Relaxed structures: amorphous Ge17Te54Se20S9

A learned potential made each cell by melting and quenching, and DFT then relaxed it at 0 K.

A cell of the glass, with its volume free (17 Ge, 9 S, 20 Se and 54 Te atoms), relaxed in r2SCAN+rVV10:
100
Lattice="15.033 0 0 0 15.033 0 0 0 15.033" pbc="T T T"
Te 12.354 3.196 0.09
S 3.595 8.008 0.086
Te 14.718 12.453 0.096
Se 1.244 1.151 0.203
S 3.146 4.405 0.326
Te 3.806 11.687 0.263
Te 6.865 9.137 0.906
Te 1.037 10.258 1.134
Te 14.456 4.417 1.418
Te 9.349 5.884 1.417
Te 8.916 14.818 1.418
Te 9.151 2.509 1.719
Se 12.645 8.046 2
Te 11.042 11.81 1.996
Se 6.576 2.843 2.058
Te 13.209 13.439 2.236
Te 4.23 14.436 2.53
Se 7.623 10.94 2.583
Te 11.487 6.096 3.202
Se 1.531 7.427 3.328
Te 1.835 13.449 3.338
Ge 12.043 9.847 3.435
Se 5.115 6.606 3.459
Te 0.367 0.857 3.734
Te 8.992 13.937 4.061
Te 3.477 3.114 4.162
Te 11.44 0.991 4.427
Te 13.389 3.124 4.441
Te 4.191 10.393 4.421
Ge 6.749 9.876 4.519
Ge 3.471 7.916 4.625
Se 14.087 10.217 4.614
S 10.36 8.984 4.68
Te 7.111 7.284 4.899
Te 1.007 5.528 4.999
Te 5.039 14.095 5.166
Te 7.258 0.632 5.361
Te 9.454 4.401 5.475
Te 2.118 1.428 5.916
Se 11.223 12.483 5.994
Te 5.384 3.862 6.108
Te 13.631 6.576 6.183
Ge 9.948 10.518 6.259
Se 7.634 11.051 6.418
Ge 13.329 11.513 6.471
Te 14.524 13.788 6.884
Te 13.033 3.971 7.094
Te 10.039 6.716 7.137
Te 3.092 7.08 7.094
Te 11.404 1.097 7.249
Se 9.264 2.57 7.214
Te 1.213 3.574 7.714
Te 5.091 8.793 8.007
Se 1.658 10.956 8.051
Te 3.929 2.704 8.153
Te 13.287 9.914 8.546
Te 10.512 9.605 8.644
Te 6.569 5.13 9.002
Ge 0.82 12.986 8.973
Se 9.217 13.197 9.071
Se 7.168 1.059 9.276
Te 9.252 5.707 9.569
Te 3.688 10.489 9.656
Te 2.377 14.892 9.678
Te 14.473 1.354 9.841
Te 14.952 6.48 9.817
Te 11.633 12.861 10.056
Te 11.77 2.207 10.458
Ge 6.735 3.012 10.536
Ge 7.949 14.316 10.701
Se 14.558 12.532 10.983
Te 12.526 5.972 11.069
S 6.078 13.22 11.213
Ge 11.332 14.935 11.585
S 4.831 2.895 11.719
Te 11.685 8.522 11.71
Se 3.339 6.297 11.802
Ge 14.734 14.788 11.88
Ge 1.009 6.015 12.139
S 8.149 3.473 12.214
Se 5.606 9.638 12.163
Se 1.792 9.769 12.154
Se 0.62 3.688 12.459
Se 9.181 14.93 12.629
Ge 6.695 11.712 12.784
Te 2.032 0.211 12.947
Te 9.244 11.221 12.967
Ge 6.201 3.574 13.369
Se 12.883 14.824 13.413
Ge 3.71 9.706 13.608
Te 12.917 10.257 13.692
S 0.022 6.937 13.94
Ge 0.25 9.173 13.864
S 6.126 5.711 14.063
Ge 3.912 6.06 14.066
Te 11.035 5.414 14.264
Te 9.141 8.836 14.516
Ge 1.164 3.491 14.746
S 6.092 12.545 14.728
Te 5.758 1.674 15.03

A cell of the glass, with its volume free (17 Ge, 9 S, 20 Se and 54 Te atoms), relaxed in r2SCAN+rVV10:
100
Lattice="14.9873 0 0 0 14.9873 0 0 0 14.9873" pbc="T T T"
Ge 4.42 2.82 0.017
Te 5.151 7.995 0.14
Te 11.722 10.134 0.397
Te 6.533 12.538 0.365
Te 11.001 4.951 0.544
Se 1.243 7.447 0.715
Te 12.547 1.694 0.786
Te 9.276 7.186 1.104
Te 0.759 11.187 1.325
Te 6.794 5.996 1.494
Te 13.678 14.255 1.538
S 0.393 3.633 1.914
Te 8.2 0.108 2.048
Se 3.95 1.794 2.127
Se 12.614 6.021 2.178
Ge 1.39 8.96 2.504
Ge 2.285 3.209 3.045
Te 7.584 9.795 3.002
Te 11.936 10.166 3.163
Te 5.164 12.23 3.444
Te 10.302 1.325 3.464
Se 3.586 9.092 3.456
S 9.509 5.234 3.768
Te 9.64 11.578 3.83
Se 3.19 5.215 3.951
Ge 11.726 5.13 4.217
Te 3.157 14.059 4.193
Te 13.999 14.506 4.248
Se 0.199 8.278 4.442
Te 7.154 13.852 4.452
S 12.545 3.135 4.563
Te 6.745 2.992 4.833
S 1.634 2.274 4.984
Se 6.227 6.684 5.264
Ge 8.041 5.163 5.448
Ge 7.126 8.873 5.382
Ge 2.264 8.95 5.426
Te 11.549 13.889 5.36
Te 8.9 1.668 5.89
Se 12.239 6.684 5.931
Ge 2.488 4.118 5.955
S 2.106 11.029 6.24
Te 4.583 0.057 6.314
S 5.644 10.29 6.349
Se 9.203 8.707 6.481
Te 12.849 11.65 6.714
S 3.336 7.531 6.782
Se 0.599 4.974 7.098
Te 12.424 2.67 7.233
Te 4.533 3.966 7.547
Ge 11.726 5.12 7.614
Se 8.994 5.079 7.736
Te 2.312 14.325 7.819
Ge 1.689 6.798 8.118
Te 10.453 11.413 8.182
Ge 8.419 7.423 8.324
Se 0.119 8.541 8.29
Ge 1.571 10.471 8.332
Ge 5.578 9.671 8.512
Te 6.88 1.595 8.722
Se 6.129 7.364 8.943
Te 11.842 8.462 9.239
Te 14.832 12.205 9.288
Se 3.54 10.213 9.695
Ge 3.38 4.303 9.837
Te 8.388 14.517 9.77
Te 12.034 14.709 9.765
Se 12.706 2.776 9.931
Te 12.605 5.827 9.908
Se 7.199 10.721 9.935
S 2.516 6.385 10.145
Te 3.06 0.413 10.213
Se 9.538 8.108 10.275
Te 1.474 2.635 10.391
Te 6.186 12.975 10.545
Te 11.088 12.221 10.682
Ge 6.963 2.901 11.003
Se 5.243 4.544 11.344
Se 8.872 4.343 11.409
Te 1.269 12.168 11.811
Te 10.712 2.622 11.853
Te 13.657 0.421 11.967
Te 14.602 9.066 12.358
Te 7.052 1.067 12.876
Te 6.669 7.745 12.861
Te 14.473 4.559 12.959
Te 13.861 12.883 13.093
Te 8.509 12.383 13.193
Te 3.597 9.873 13.323
Se 3.791 1.119 13.409
Te 13.224 6.97 13.536
Te 8.852 9.059 13.975
Te 4.156 12.553 13.966
Te 1.372 1.044 14.302
Ge 1.198 9.454 14.385
Te 10.091 1.048 14.56
Te 6.937 3.32 14.632
S 3.143 4.628 14.675
Ge 1.138 3.614 14.775
Te 10.752 12.798 14.819

A cell of the glass, with its volume free (17 Ge, 9 S, 20 Se and 54 Te atoms), relaxed in r2SCAN+rVV10:
100
Lattice="14.9786 0 0 0 14.9786 0 0 0 14.9786" pbc="T T T"
Te 3.951 11.674 0.046
S 9.83 11.028 0.231
Ge 11.868 11.919 0.476
Se 14.199 0.681 0.635
Se 10.375 1.102 0.664
Te 11.373 3.469 0.812
S 13.338 10.257 0.812
Te 2.693 0.378 1.15
Te 5.285 1.424 1.054
Te 10.58 6.967 1.056
Te 1.962 6.934 1.369
Ge 13.387 2.404 2.121
Te 7.224 9.41 2.262
Se 0.361 3.702 2.361
Te 4.822 3.808 2.351
S 12.219 12.983 2.412
Te 12.895 7.047 2.516
Se 1.017 11.688 2.61
Ge 13.677 11.29 2.777
Te 6.178 13.031 2.909
Se 8.314 2.537 3.163
Te 3.214 8.473 3.32
Te 8.813 13.458 3.422
Te 5.805 7.448 3.561
Te 1.823 1.001 3.69
Te 12.506 1.257 4.302
Ge 6.286 2.985 4.366
Se 10.233 4.797 4.465
S 13.039 10.113 4.566
Te 8.711 10.179 4.581
Ge 8.296 0.738 4.723
Te 3.035 5.419 4.855
Ge 12.02 6.339 4.885
Ge 1.33 12.26 4.905
Te 3.255 13.959 5.045
S 6.11 0.92 5.294
Se 14.127 5.334 5.434
Se 14.437 13.543 5.548
Ge 11.124 2.972 5.692
Te 8.348 7.727 5.77
Te 5.787 11.794 5.755
Se 1.53 10.154 6.023
Se 3.237 3.12 6.125
Se 6.799 4.537 6.125
Ge 12.968 11.779 6.085
Se 10.999 13.019 6.134
Se 9.551 1.412 6.634
Te 11.04 7.942 6.786
Te 2.245 6.811 7.135
Te 7.377 13.314 7.398
Te 0.296 1.549 7.505
Ge 4.942 3.955 7.533
Te 9.363 11.411 7.531
Ge 13.675 5.033 7.752
Se 11.702 3.7 7.911
S 13.284 10.923 8.122
Ge 0.525 10.551 8.167
Te 4.492 10.439 8.278
Te 13.141 0.323 8.699
Te 4.448 6.283 8.733
Te 4.26 0.106 8.853
Te 13.175 7.374 8.858
Se 5.694 2.292 9.095
Te 0.578 3.78 9.062
Te 7.23 9.563 9.067
Te 1.683 12.692 9.145
Te 0.762 8.48 9.795
Te 10.237 13.885 9.814
Se 9.86 9.247 10.134
Se 9.191 2.527 10.495
Se 7.744 5.962 10.647
Te 14.564 13.821 10.555
Te 3.676 10.297 10.957
Te 5.078 14.184 11.28
Te 2.877 5.135 11.491
Ge 9.43 7.41 11.485
Te 8.339 12.728 11.6
Ge 10.219 0.742 11.662
Te 6.221 9.576 11.808
Te 1.174 1.324 11.948
Te 5.275 3.675 11.87
Ge 9.065 4.42 11.913
Te 14.653 5.633 11.902
Se 11.055 5.737 11.971
S 12.222 1.428 12.44
Te 12.348 9.316 12.544
Te 2.674 14.236 12.893
Se 8.82 14.663 13.294
S 8.612 8.174 13.489
S 12.308 13.14 13.642
Te 2.468 3.305 13.669
Te 14.132 7.58 13.831
Te 5.818 5.411 14.007
Te 2.196 8.517 14.064
Te 8.081 3.901 14.321
Ge 12.24 0.286 14.376
Ge 10.497 9.007 14.408
Te 4.984 9.106 14.599
Te 0.069 4.442 14.71
Te 6.246 13.112 14.928

A cell of the glass, with its volume free (17 Ge, 9 S, 20 Se and 54 Te atoms), relaxed in r2SCAN+rVV10:
100
Lattice="14.9671 0 0 0 14.9671 0 0 0 14.9671" pbc="T T T"
Te 5.053 14.615 0.058
Te 0.768 11.281 0.507
Te 9.097 7.252 0.736
Te 14.248 6.412 0.8
Te 5.246 6.289 0.908
Te 8.677 2.807 0.994
Se 4.363 10.366 1.028
Te 9.711 0.248 1.22
Te 14.148 1.988 1.249
Ge 6.687 10.152 1.228
Se 7.724 12.267 1.415
Te 2.906 5.158 1.826
Te 11.705 5.339 2.163
Te 4.366 2.248 2.362
Te 11.31 8.048 2.469
Te 1.457 12.738 2.808
Se 1.122 8.608 2.887
Se 10.311 11.281 2.938
Te 5.631 14.759 3.059
Te 11.553 0.505 3.216
Se 7.24 8.844 3.172
Te 7.622 3.34 3.578
Te 2.206 1.901 4.08
Ge 1.658 10.536 4.107
Se 0.295 5.228 4.256
Te 12.536 11.207 4.317
Ge 8.627 10.381 4.373
Te 9.538 5.133 4.549
Ge 1.429 7.262 4.873
S 3.813 10.569 4.885
S 3.701 6.807 4.961
S 7.407 12.122 5.174
Te 9.605 0.7 5.251
Se 13.002 7.544 5.349
Se 5.677 0.37 5.68
Te 11.332 3.365 6.049
Ge 4.116 8.687 6.038
Te 1.734 13.63 6.042
Ge 3.389 0.664 6.114
Se 9.433 9 6.126
Ge 11.761 9.458 6.053
Se 0.22 10.582 6.05
Te 1.222 3.87 6.233
Te 6.228 3.475 6.647
Te 13.111 14.093 6.821
Ge 12.434 5.705 6.902
Se 6.328 8.821 6.877
Ge 0.358 8.178 7.033
Ge 6.561 11.187 7.016
Te 10.427 13.789 7.143
Se 13.512 1.569 7.303
Te 7.445 5.717 7.542
Ge 2.354 11.318 7.493
S 4.858 12.469 7.807
S 12.437 10.26 8.026
Te 7.779 1.535 8.09
Se 2.816 8.746 8.054
Se 3.139 1.863 8.206
Te 14.626 5.222 8.279
Se 10.857 6.679 8.466
Te 3.717 5.922 8.589
S 7.829 11.426 8.874
Te 9.885 2.867 9.239
Te 2.036 14.729 9.259
Ge 11.919 8.566 9.416
S 1.238 11.778 9.554
Ge 5.897 12.112 9.808
Te 13.715 2.471 9.971
Te 6.027 5.858 10.209
S 13.769 7.822 10.441
Te 2.034 5.693 10.783
S 10.282 9.217 10.794
Te 9.793 13.177 10.898
Te 4.833 10.103 11.037
Se 13.317 11.465 11.008
Te 6.166 14.359 11.075
Te 13.694 0.014 11.168
Ge 2.458 11.165 11.314
Ge 3.538 14.691 11.41
Ge 11.073 11.106 11.714
Te 9.331 2.63 11.946
Ge 14.021 9.438 11.986
Te 3.422 2.17 12.305
Te 13.659 4.31 12.492
Se 1.385 9.402 12.526
Te 11.298 14.867 12.542
Te 8.037 5.04 12.62
Te 4.071 5.624 12.65
Se 2.595 12.99 12.843
Te 10.339 6.552 13.307
Te 5.761 2.06 13.814
Te 7.126 13.049 13.949
Se 11.083 10.966 14.071
Te 12.277 2.741 14.321
Te 12.695 8.877 14.251
Te 1.084 4.852 14.395
Te 4.039 8.274 14.407
Se 7.708 8.965 14.355
Te 13.846 13.106 14.698
Te 0.705 0.266 14.755

A cell of the glass, with its volume free (17 Ge, 9 S, 20 Se and 54 Te atoms), relaxed in r2SCAN+rVV10:
100
Lattice="15.0884 0 0 0 15.0884 0 0 0 15.0884" pbc="T T T"
S 7.677 5.176 0.162
Se 14.755 15.014 0.215
Te 6.962 10.695 0.437
Te 3.656 8.906 0.745
Se 7.297 1.674 1.186
Te 7.115 13.326 1.184
Te 3.03 14.312 1.165
Te 0.924 9.096 1.301
Se 11.158 13.606 1.316
Te 12.918 3.593 1.363
Te 9.791 2.676 1.548
Se 4.3 6.591 1.562
Te 0.553 6.201 1.893
Ge 13.31 14.148 1.958
Te 2.613 1.745 2.428
Se 14.617 12.162 2.453
Ge 9.612 9.876 2.558
Te 7.582 8.342 3.219
Te 11.888 8.908 3.413
Te 3.152 12.628 3.429
Te 10.175 0.831 3.508
Te 9.217 12.34 3.535
Te 6.118 3.407 3.597
Te 13.37 1.052 3.706
Se 8.95 6.247 3.785
Te 5.196 10.874 3.932
Te 1.273 4.441 3.952
Te 0.978 0.673 4.377
Te 0.413 9.003 4.613
Ge 14.568 11.45 4.698
Te 6.487 0.978 4.89
Ge 10.532 7.437 5.075
Te 10.262 3.126 5.229
Te 3.008 6.04 5.511
Te 7.239 11.935 5.499
Te 4.102 15.052 5.749
Te 12.18 11.282 5.813
Te 5.27 4.505 6.026
Se 12.113 6.171 6.328
Te 0.804 12.941 6.45
Te 5.682 7.527 6.803
S 9.575 8.573 6.773
Te 9.72 13.888 6.773
Te 12.529 13.771 7.008
Te 14.068 2.279 7.056
Te 14.45 9.027 7.305
Te 11.334 2.436 7.655
Te 3.315 1.61 7.837
Ge 10.584 6.968 8.001
Se 5.31 9.918 7.997
Te 1.267 10.778 8.214
Te 0.213 6.044 8.256
Te 8.926 5.044 8.606
Te 5.253 13.14 8.684
Ge 6.675 6.324 8.939
Te 7.404 1.836 9.03
Se 0.132 3.501 8.965
Ge 5.109 0.581 9.374
Te 8.912 14.682 9.386
Se 5.159 4.612 9.652
Se 8.485 11.205 9.676
Se 11.734 8.072 9.753
S 3.189 7.77 10.145
Ge 5.056 9 10.148
Ge 13.614 6.67 10.162
Te 0.922 14.22 10.193
Se 13.299 11.368 10.43
Te 12.021 0.329 10.582
S 6.896 7.778 10.599
Ge 6.584 12.268 10.758
Se 12.959 4.559 11.071
Ge 3.811 5.875 11.199
Te 14.631 1.174 11.34
Se 4.236 1.136 11.539
Se 2.026 4.459 11.653
S 14.76 7.789 11.742
Te 9.519 10.163 11.719
Te 2.977 14.056 12.022
Ge 14.325 9.971 12.077
Te 5.114 10.631 12.13
Ge 11.675 11.636 12.175
S 9.703 6.365 12.444
Te 7.668 13.973 12.364
Se 1.538 10.487 12.513
S 7.008 3.246 12.584
Ge 11.583 5.141 12.909
Te 11.387 14.15 12.971
S 4.955 6.421 13.055
Se 10.464 3.078 13.207
Ge 8.634 4.605 13.304
Se 12.83 10.388 13.883
Te 1.21 5.315 14.152
Te 5.534 14.346 14.164
Te 12.94 1.518 14.526
Ge 3.721 5.441 14.643
Ge 6.49 3.317 14.771
Te 1.507 11.547 14.815
Se 12.696 5.776 14.919
S 4.292 3.273 14.991
Te 9.581 10.13 15.054

A cell of the glass, with its volume free (17 Ge, 9 S, 20 Se and 54 Te atoms), relaxed in r2SCAN+rVV10:
100
Lattice="14.9244 0 0 0 14.9244 0 0 0 14.9244" pbc="T T T"
Se 13.917 6.352 0.04
S 8.982 1.006 0.151
Se 10.869 4.39 0.195
Te 10.837 12.321 0.536
Te 2.185 13.134 0.486
S 10.999 8.231 0.575
Te 14.361 13.241 0.76
Te 7.799 10.513 0.918
Ge 8.778 8.106 0.98
Se 5.518 9.266 0.976
Ge 6.99 0.456 1.067
Te 2.893 5.574 1.369
Ge 12.838 4.819 1.519
Se 2.958 0.393 1.589
Ge 9.818 14.471 1.62
Te 5.905 2.653 1.973
S 14.151 3.176 2.258
Se 11.711 0.431 2.77
Te 0.503 8.014 2.766
Te 13.835 10.238 2.803
Se 7.87 14.08 2.904
Te 5.01 12.046 3.211
Se 9.244 3.339 3.425
Te 8.721 6.979 3.364
S 12.296 5.738 3.483
Te 2.773 3.956 3.631
Te 6.064 6.113 3.609
Te 11.252 9.8 3.871
Te 3.092 14.616 4.073
Ge 13.672 4.125 4.25
Te 2.429 11.486 4.282
Ge 10.848 1.934 4.405
Te 2.5 8.635 4.658
Se 10.917 12.109 4.923
Te 13.865 13.653 4.852
Te 0.723 0.879 4.993
Te 7.467 10.017 5.031
S 6.093 1.774 5.066
Ge 8.096 2.65 5.399
Te 0.879 4.969 5.453
S 12.565 2.752 5.618
Ge 5.884 11.977 5.703
S 9.636 1.174 6.146
Ge 6.109 5.57 6.173
Te 14.719 11.078 6.173
Se 7.493 13.533 6.431
Te 12.335 7.873 6.575
Se 4.01 4.584 6.813
Se 7.934 4.341 7.071
Te 6.047 0.52 7.23
S 6.106 7.57 7.2
Ge 8.948 9.907 7.184
Te 9.732 7.41 7.314
Te 3.735 12.119 7.27
Te 1.018 8.639 7.41
Te 10.831 11.721 7.449
Te 2.184 0.72 7.818
Te 13.132 14.368 7.754
Te 13.556 5.778 8.134
Te 0.144 12.525 8.566
Se 11.584 4.281 8.831
Te 7.139 10.536 8.936
Te 0.817 2.787 8.951
Te 4.377 4.682 9.347
Ge 5.504 7.032 9.293
Te 5.054 13.268 9.571
S 4.107 8.733 9.718
Te 8.794 2.051 9.81
Te 14.304 8.66 9.863
Se 3.306 0.104 10.229
Te 12.041 0.373 10.268
Se 7.461 6.754 10.621
Te 6.209 2.235 10.74
Ge 14.252 1.67 10.793
Ge 7.948 9.085 10.898
Ge 11.717 4.377 11.215
Te 10.465 9.712 11.234
Te 9.51 12.356 11.276
Te 14.025 11.083 11.421
Te 0.862 6.949 11.479
Ge 3.087 8.28 11.662
Se 11.478 6.689 11.88
Te 7.23 14.803 12.036
Se 13.85 3.695 12.062
Te 9.913 2.839 12.238
Te 0.799 0.168 12.364
Se 6.404 10.084 12.389
Se 2.749 10.457 12.591
Te 11.376 13.585 12.936
Se 4.275 6.782 13.089
Te 3.527 2.296 13.512
Te 13.691 9.71 13.734
Ge 6.006 8.249 13.812
Se 7.878 6.793 14.144
Te 5.678 14.015 14.135
Ge 11.631 6.475 14.233
Te 5.843 3.543 14.315
Te 1.61 4.247 14.275
Te 13.917 0.744 14.443
Te 1.488 9.656 14.63
